Relaxed structures: F-43m LiZnP(110) on F-43m BN(110)

3 cells of LiZnP(110) on 8 of BN(110), with [1-1-2] along [001]; the film is strained by +3.6% and +3.6% in the plane and −1.3% along its normal. The learned potential PET-MAD placed the film on the substrate, for up to three pairs of terminations. DFT then relaxed up to 6 Å on each side of the interface, with the rest of the substrate held and the rest of the film rigid, and the same atoms of each slab alone.

The interface (88 B, 33 Li, 88 N, 33 P and 33 Zn atoms), relaxed in r2SCAN+rVV10:
275
Lattice="0 7.2211 0 -10.2122 0 0 0 0 48" pbc="T T F"
N -8.936 2.765 6.674
N -6.383 2.765 6.674
N -3.83 2.765 6.674
N -1.277 2.765 6.674
N -8.936 6.375 6.674
N -6.383 6.375 6.674
N -3.83 6.375 6.674
N -1.277 6.375 6.674
B -7.66 3.421 6.893
B -5.107 3.421 6.893
B -2.554 3.421 6.893
B -0.001 3.421 6.893
B -7.66 7.031 6.893
B -5.107 7.031 6.893
B -2.554 7.031 6.893
B -0.001 7.031 6.893
N -7.66 0.923 7.914
N -5.106 0.923 7.914
N -2.553 0.923 7.914
N 0 0.923 7.914
B -8.936 1.801 7.897
B -6.383 1.801 7.897
B -3.83 1.801 7.897
B -1.277 1.801 7.897
N -7.66 4.534 7.914
N -5.106 4.534 7.914
N -2.553 4.534 7.914
N 0 4.534 7.914
B -8.936 5.412 7.897
B -6.383 5.412 7.897
B -3.83 5.412 7.897
B -1.277 5.412 7.897
N -8.936 2.706 9.222
N -6.383 2.706 9.222
N -3.83 2.706 9.222
N -1.277 2.706 9.222
B -7.659 3.607 9.238
B -5.106 3.607 9.238
B -2.553 3.607 9.238
B 0 3.607 9.238
N -8.936 6.317 9.222
N -6.383 6.317 9.222
N -3.83 6.317 9.222
N -1.277 6.317 9.222
B -7.659 7.217 9.238
B -5.106 7.217 9.238
B -2.553 7.217 9.238
B 0 7.217 9.238
N -7.659 0.903 10.49
N -5.106 0.903 10.49
N -2.553 0.903 10.49
N 0 0.903 10.49
B -8.936 1.805 10.49
B -6.383 1.805 10.49
B -3.83 1.805 10.49
B -1.276 1.805 10.49
N -7.659 4.513 10.49
N -5.106 4.513 10.49
N -2.553 4.513 10.49
N 0 4.513 10.49
B -8.936 5.416 10.49
B -6.383 5.416 10.49
B -3.83 5.416 10.49
B -1.276 5.416 10.49
B -7.659 0 11.767
B -5.106 0 11.767
B -2.553 0 11.767
B 0 0 11.767
N -8.936 2.708 11.767
N -6.383 2.708 11.767
N -3.83 2.708 11.767
N -1.276 2.708 11.767
B -7.659 3.611 11.767
B -5.106 3.611 11.767
B -2.553 3.611 11.767
B 0 3.611 11.767
N -8.936 6.319 11.767
N -6.383 6.319 11.767
N -3.83 6.319 11.767
N -1.276 6.319 11.767
N -7.659 0.903 13.043
N -5.106 0.903 13.043
N -2.553 0.903 13.043
N 0 0.903 13.043
B -8.936 1.805 13.043
B -6.383 1.805 13.043
B -3.83 1.805 13.043
B -1.276 1.805 13.043
N -7.659 4.513 13.043
N -5.106 4.513 13.043
N -2.553 4.513 13.043
N 0 4.513 13.043
B -8.936 5.416 13.043
B -6.383 5.416 13.043
B -3.83 5.416 13.043
B -1.276 5.416 13.043
B -7.659 0 14.32
B -5.106 0 14.32
B -2.553 0 14.32
B 0 0 14.32
N -8.936 2.708 14.32
N -6.383 2.708 14.32
N -3.83 2.708 14.32
N -1.276 2.708 14.32
B -7.659 3.611 14.32
B -5.106 3.611 14.32
B -2.553 3.611 14.32
B 0 3.611 14.32
N -8.936 6.319 14.32
N -6.383 6.319 14.32
N -3.83 6.319 14.32
N -1.276 6.319 14.32
N -7.659 0.903 15.596
N -5.106 0.903 15.596
N -2.553 0.903 15.596
N 0 0.903 15.596
B -8.936 1.805 15.596
B -6.383 1.805 15.596
B -3.83 1.805 15.596
B -1.276 1.805 15.596
N -7.659 4.513 15.596
N -5.106 4.513 15.596
N -2.553 4.513 15.596
N 0 4.513 15.596
B -8.936 5.416 15.596
B -6.383 5.416 15.596
B -3.83 5.416 15.596
B -1.276 5.416 15.596
B -10.202 3.592 16.847
B -5.113 3.603 16.846
B -7.649 7.219 16.842
B -0.006 7.206 16.84
B -5.101 0.004 16.9
N -8.934 2.703 16.869
N -6.38 2.703 16.876
N -3.831 2.701 16.872
N -1.277 2.701 16.887
B -7.652 3.608 16.889
B -2.561 3.599 16.851
N -8.936 6.316 16.865
N -6.386 6.323 16.867
N -3.83 6.318 16.856
N -1.273 6.312 16.864
B -2.563 7.217 16.886
B -1.309 1.745 18.143
N -5.12 4.538 18.132
N -2.54 4.511 18.14
N -7.654 0.944 18.163
N -5.091 0.911 18.221
N -2.552 0.901 18.186
N -0.017 0.935 18.166
B -8.931 1.811 18.176
B -6.354 1.81 18.218
B -3.825 1.767 18.201
N -10.2 4.499 18.153
N -7.666 4.519 18.18
B -8.917 5.393 18.171
B -6.403 5.415 18.181
B -3.832 5.424 18.16
B -1.265 5.404 18.168
B -7.655 7.045 19.126
B -0.005 7.034 19.143
B -10.185 3.448 19.202
B -5.117 3.477 19.151
B -2.6 3.495 19.209
N -8.951 2.722 19.431
N -3.843 2.814 19.445
N -3.816 6.247 19.357
N -1.205 6.292 19.397
N -8.94 6.406 19.387
N -6.429 6.356 19.399
N -6.353 2.778 19.459
B -7.658 3.587 19.484
B -5.069 7.034 19.499
B -2.551 7.049 19.49
N -1.292 2.848 19.557
Li -5.054 2.269 21.03
Li -0.101 5.586 21.006
P -1.202 2.326 21.41
P -7.883 4.443 21.438
Li -7.293 6.839 21.366
Zn -2.468 0.366 21.51
Zn -9.06 2.4 21.632
P -4.825 7.22 21.63
Zn -5.675 5.047 21.978
Zn -2.154 3.633 23.182
P -1.284 5.952 23.239
P -8.139 0.994 23.338
Zn -8.973 5.836 23.348
Li -0.383 0.953 23.391
Li -7.174 3.299 23.436
P -4.62 3.5 23.356
Li -3.709 5.931 23.389
Zn -5.613 1.143 23.462
P -1.287 2.328 25.226
Zn -9.002 2.269 25.301
Li -3.771 2.266 25.302
P -8.108 4.668 25.282
Zn -5.519 4.717 25.291
Li -0.45 4.699 25.256
Li -7.223 7.029 25.321
P -4.692 7.127 25.333
Zn -2.095 7.128 25.275
P -8.095 1.094 27.267
Zn -5.542 1.09 27.267
Li -0.419 1.065 27.267
Li -7.227 3.472 27.267
P -4.691 3.501 27.267
Zn -2.138 3.497 27.267
Zn -8.946 5.904 27.267
Li -3.823 5.879 27.267
P -1.287 5.908 27.267
Zn -8.946 2.294 29.252
Li -3.823 2.269 29.252
P -1.287 2.297 29.252
P -8.095 4.704 29.252
Zn -5.542 4.701 29.252
Li -0.419 4.676 29.252
Li -7.227 7.083 29.252
P -4.691 7.112 29.252
Zn -2.138 7.108 29.252
P -8.095 1.094 31.237
Zn -5.542 1.09 31.237
Li -0.419 1.065 31.237
Li -7.227 3.472 31.237
P -4.691 3.501 31.237
Zn -2.138 3.497 31.237
Zn -8.946 5.904 31.237
Li -3.823 5.879 31.237
P -1.287 5.908 31.237
Zn -8.946 2.294 33.222
Li -3.823 2.269 33.222
P -1.287 2.297 33.222
P -8.095 4.704 33.222
Zn -5.542 4.701 33.222
Li -0.419 4.676 33.222
Li -7.227 7.083 33.222
P -4.691 7.112 33.222
Zn -2.138 7.108 33.222
P -8.095 1.094 35.207
Zn -5.542 1.09 35.207
Li -0.419 1.065 35.207
Li -7.227 3.472 35.207
P -4.691 3.501 35.207
Zn -2.138 3.497 35.207
Zn -8.946 5.904 35.207
Li -3.823 5.879 35.207
P -1.287 5.908 35.207
Zn -8.957 2.309 37.176
Li -3.824 2.271 37.182
P -1.292 2.302 37.166
P -8.1 4.709 37.166
Zn -5.553 4.716 37.176
Li -0.42 4.678 37.182
Li -7.228 7.085 37.182
P -4.696 7.116 37.166
Zn -2.149 7.123 37.176
Li -0.381 1.01 39.093
Li -7.189 3.417 39.093
Li -3.785 5.824 39.093
P -8.073 1.058 39.21
Zn -5.518 1.055 39.19
P -4.669 3.465 39.21
Zn -2.114 3.462 39.19
Zn -8.922 5.869 39.19
P -1.265 5.872 39.21
Zn -2.349 0.18 40.706
Zn -9.157 2.587 40.706
Zn -5.753 4.994 40.706
P -1.279 2.278 41.124
P -8.087 4.685 41.124
P -4.683 7.092 41.124
Li -3.84 2.288 41.309
Li -0.436 4.696 41.309
Li -7.245 7.103 41.309

The strained slab of F-43m LiZnP(110) alone (33 Li, 33 P and 33 Zn atoms), relaxed in r2SCAN+rVV10:
99
Lattice="0 7.2211 0 -10.2122 0 0 0 0 33.6" pbc="T T F"
Li -3.787 2.244 6.691
Li -0.383 4.651 6.69
Li -7.191 7.058 6.69
P -1.225 2.226 6.9
P -8.033 4.633 6.9
P -4.629 7.04 6.9
Zn -2.295 0.129 7.346
Zn -9.104 2.536 7.346
Zn -5.699 4.943 7.346
P -8.02 1.004 8.833
Zn -5.457 0.993 8.834
P -4.616 3.411 8.833
Zn -2.052 3.4 8.834
Zn -8.861 5.807 8.834
P -1.212 5.818 8.833
Li -0.325 0.953 8.931
Li -7.133 3.36 8.931
Li -3.729 5.767 8.931
Li -3.761 2.21 10.847
Li -0.356 4.617 10.847
Li -7.165 7.024 10.847
Zn -8.892 2.241 10.862
P -1.232 2.241 10.867
P -8.04 4.648 10.867
Zn -5.488 4.648 10.862
P -4.636 7.055 10.867
Zn -2.083 7.055 10.862
P -8.035 1.032 12.831
Zn -5.482 1.028 12.831
Li -0.359 1.003 12.831
Li -7.167 3.41 12.831
P -4.631 3.439 12.831
Zn -2.078 3.435 12.831
Zn -8.886 5.842 12.831
Li -3.763 5.817 12.831
P -1.227 5.846 12.831
Zn -8.886 2.231 14.816
Li -3.763 2.206 14.816
P -1.227 2.235 14.816
P -8.035 4.642 14.816
Zn -5.482 4.638 14.816
Li -0.359 4.613 14.816
Li -7.167 7.021 14.816
P -4.631 7.049 14.816
Zn -2.078 7.046 14.816
P -8.035 1.032 16.801
Zn -5.482 1.028 16.801
Li -0.359 1.003 16.8
Li -7.167 3.41 16.8
P -4.631 3.439 16.801
Zn -2.078 3.435 16.801
Zn -8.886 5.842 16.801
Li -3.763 5.817 16.8
P -1.227 5.846 16.801
Zn -8.886 2.231 18.786
Li -3.763 2.206 18.785
P -1.227 2.235 18.786
P -8.035 4.642 18.786
Zn -5.482 4.638 18.786
Li -0.359 4.613 18.785
Li -7.167 7.021 18.785
P -4.631 7.049 18.786
Zn -2.078 7.046 18.786
P -8.035 1.032 20.771
Zn -5.482 1.028 20.77
Li -0.359 1.003 20.77
Li -7.167 3.41 20.77
P -4.631 3.439 20.771
Zn -2.078 3.435 20.77
Zn -8.886 5.842 20.77
Li -3.763 5.817 20.77
P -1.227 5.846 20.771
Zn -8.897 2.246 22.74
Li -3.764 2.208 22.746
P -1.232 2.24 22.73
P -8.04 4.647 22.73
Li -0.359 4.615 22.746
Zn -5.493 4.653 22.74
Li -7.168 7.022 22.746
P -4.636 7.054 22.73
Zn -2.089 7.06 22.74
Li -0.321 0.947 24.657
Li -7.13 3.354 24.657
Li -3.725 5.761 24.657
P -8.013 0.996 24.774
Zn -5.458 0.993 24.754
P -4.609 3.403 24.774
Zn -2.054 3.4 24.754
Zn -8.862 5.807 24.754
P -1.205 5.81 24.774
Zn -2.289 0.117 26.269
Zn -9.097 2.524 26.269
Zn -5.693 4.931 26.269
P -1.219 2.215 26.688
P -8.027 4.622 26.688
P -4.623 7.029 26.688
Li -3.78 2.226 26.873
Li -0.376 4.633 26.873
Li -7.185 7.04 26.873
